Computed properties of PbFAt (P4/nmm)

The starting structure is a guess, made by putting other elements into another crystal's structure, with its cell estimated from like compounds, by learned potentials and a fit to DFT's volumes.

How was it computed?
Structure relaxed by r2SCAN+rVV10 in the program VASP. Also run on that structure: the hybrid HSE06 (VASP) and MGGAC (VASP). Relaxed separately: rev-vdW-DF2 (VASP).

Computing times, on virtual CPUs of a shared AMD EPYC server
Method | k-points | One run
r2SCAN+rVV10 (VASP) | 6×6×3 | 2.1 min on 4 CPUs
rev-vdW-DF2 (VASP) | 6×6×3 | 1.7 min on 2 CPUs
rSCAN (VASP) | 6×6×3 | 5 min on 1 CPU
MGGAC (VASP) | 6×6×3 | 4.9 min on 1 CPU
HSE06 (VASP) | 4×4×2 | 2.9 min on 12 CPUs
One run is the wall time to compute the 6-atom cell from scratch, at fixed geometry with those k-points, plus any analysis of its bands, orbitals and charges, which differs between methods. Semilocal runs correct the energies, forces and stresses of HSE06 (VASP) for a coarse k-mesh, and a single run's time leaves them out.

Spin-orbit coupling is left out of the properties listed below, though the crystal holds Pb. Spin-orbit coupling splits the 6p bands of At by 2 eV or more, so the gaps, masses and densities of states of a method without it are rough. MGGAC is a meta-GGA whose exchange comes from a model hole and depends on the kinetic energy density alone. The HSE06 k-mesh is coarse, which can put its gap about 0.05 eV off.

Where are the atoms?
The crystal is tetragonal (P4/nmm). Its primitive cell in fractional coordinates:
a, b, c = 4.239, 4.239, 9.298 Å; α, β, γ = 90°, 90°, 90°
F 0 0 0
F 0.5 0.5 0
Pb 0.5 0 0.1533
Pb 0 0.5 0.8467
At 0.5 0 0.6665
At 0 0.5 0.3335

What does the calculation predict?
Property | r2SCAN+rVV10 | HSE06 | rev-vdW-DF2 | MGGAC
Band gap (eV) | 1.81 | 2.26 | 1.50 | 2.10
Formation energy (eV/atom) | −1.726 | n/a | −1.580 | n/a
Volume per atom (Å³) | 27.85 | n/a | 28.11 | n/a
Harmonic-mean electron mass (m_e) | 0.352 | n/a | 0.369 | 0.365
Harmonic-mean hole mass (m_e) | 0.70 | n/a | 0.72 | 0.77

In r2SCAN+rVV10 the gap is direct; the valence edge is mainly At p; the conduction edge is mainly Pb p.